Relaxed structures: Fm-3m Al(100) on C2/m Gd3BiO3(100)

6 cells of Al(100) on 1 of Gd3BiO3(100), with [001] along [010]; the film is strained by −1.1% and −1.2% in the plane and +1.4% along its normal. The learned potential PET-MAD placed the film on the substrate, for up to three pairs of terminations. DFT then relaxed up to 6 Å on each side of the interface, with the rest of the substrate held and the rest of the film rigid, and the same atoms of each slab alone.

The interface (Al36Bi8Gd24O24), relaxed in r2SCAN+rVV10:
92
Lattice="3.9347 0 0 0 11.7942 0 0 0 48" pbc="T T F"
O 3.933 2.961 7.166
Bi 1.965 8.061 7.381
Gd 3.932 5.14 7.79
Gd 3.93 10.626 7.846
Gd 1.966 2.316 7.973
O 1.965 11.754 8.123
O 1.966 4.477 8.495
O 3.933 5.829 9.891
O 3.934 10.346 10.047
Gd 3.931 7.993 10.199
Gd 1.964 11.494 10.534
Bi 0 2.198 10.66
Gd 1.966 5.072 10.681
O 1.966 7.558 11.264
O 1.967 11.376 12.731
Gd 1.967 2.103 13.407
Bi 0 4.946 13.39
Gd 1.967 7.511 13.497
Gd 0 10.92 13.772
O 0 8.603 13.861
O 0 1.306 14.196
O 1.967 2.689 15.6
O 1.967 7.186 15.935
Gd 1.967 4.869 16.024
Gd 0 8.278 16.299
Gd 0 1.891 16.39
Bi 1.967 10.843 16.406
O 0 4.413 17.065
O 0 8.219 18.524
Bi 1.967 1.788 19.183
Gd 0 10.74 19.2
Gd 0 4.353 19.291
Gd 1.967 7.762 19.565
O 1.967 5.445 19.654
O 1.967 9.942 19.989
O 0 11.325 21.393
O 0 4.028 21.728
Gd 0 1.711 21.817
Gd 1.967 5.12 22.092
Bi 0 7.685 22.199
Gd 1.967 10.528 22.183
O 1.967 1.255 22.858
O 1.968 5.027 24.309
Gd 1.969 7.624 24.997
Bi 0.001 10.41 25.02
Gd 1.968 1.161 25.109
Gd 0.001 4.595 25.323
O 0.001 2.291 25.519
O 0.002 6.774 25.759
O 1.969 8.185 27.182
O 1.968 0.903 27.412
Gd 1.969 10.377 27.772
Gd 0.002 1.959 27.893
Gd 0.002 7.38 27.947
Bi 1.969 4.611 27.987
O 0.002 9.634 28.667
Al 0.003 9.618 30.491
Al 1.971 3.511 30.604
Al 0.004 5.554 30.726
Al 1.971 7.537 30.823
Al 1.971 11.56 30.868
Al 0.003 1.654 30.962
Al 1.971 5.559 32.729
Al 1.971 9.492 32.745
Al 0.004 3.642 32.8
Al 0.003 7.543 32.793
Al 0.004 11.424 32.838
Al 1.971 1.665 32.894
Al 1.971 3.633 34.846
Al 0.004 5.595 34.837
Al 0.004 9.478 34.826
Al 0.004 1.638 34.881
Al 1.971 7.516 34.854
Al 1.971 11.463 34.871
Al 1.971 1.636 36.864
Al 0.004 3.601 36.864
Al 1.971 5.567 36.864
Al 0.004 7.533 36.864
Al 1.971 9.498 36.864
Al 0.004 11.464 36.864
Al 0.003 1.635 38.896
Al 1.97 3.601 38.896
Al 0.003 5.566 38.896
Al 1.97 7.532 38.896
Al 0.003 9.498 38.896
Al 1.97 11.463 38.896
Al 1.972 1.634 40.942
Al 0.005 3.599 40.942
Al 1.972 5.565 40.942
Al 0.005 7.531 40.942
Al 1.972 9.497 40.942
Al 0.005 11.462 40.942

The strained slab of Fm-3m Al(100) alone (Al36), relaxed in r2SCAN+rVV10:
36
Lattice="3.9347 0 0 0 11.7942 0 0 0 24" pbc="T T F"
Al 0.009 1.648 6.919
Al 1.976 3.614 6.919
Al 0.009 5.579 6.919
Al 1.976 7.545 6.919
Al 0.009 9.511 6.919
Al 1.976 11.476 6.919
Al 1.976 1.648 8.964
Al 0.009 3.613 8.964
Al 1.976 5.579 8.964
Al 0.009 7.545 8.964
Al 1.976 9.511 8.964
Al 0.009 11.476 8.964
Al 0.008 1.648 11.01
Al 1.976 3.614 11.01
Al 0.008 5.579 11.01
Al 1.976 7.545 11.01
Al 0.008 9.511 11.01
Al 1.976 11.476 11.01
Al 1.975 1.648 13.016
Al 0.008 3.613 13.016
Al 1.975 5.579 13.016
Al 0.008 7.545 13.016
Al 1.975 9.511 13.016
Al 0.008 11.476 13.016
Al 0.007 1.647 15.048
Al 1.975 3.613 15.048
Al 0.007 5.579 15.048
Al 1.975 7.544 15.048
Al 0.007 9.51 15.048
Al 1.975 11.476 15.048
Al 1.976 1.646 17.095
Al 0.009 3.612 17.095
Al 1.976 5.577 17.095
Al 0.009 7.543 17.095
Al 1.976 9.509 17.095
Al 0.009 11.474 17.095
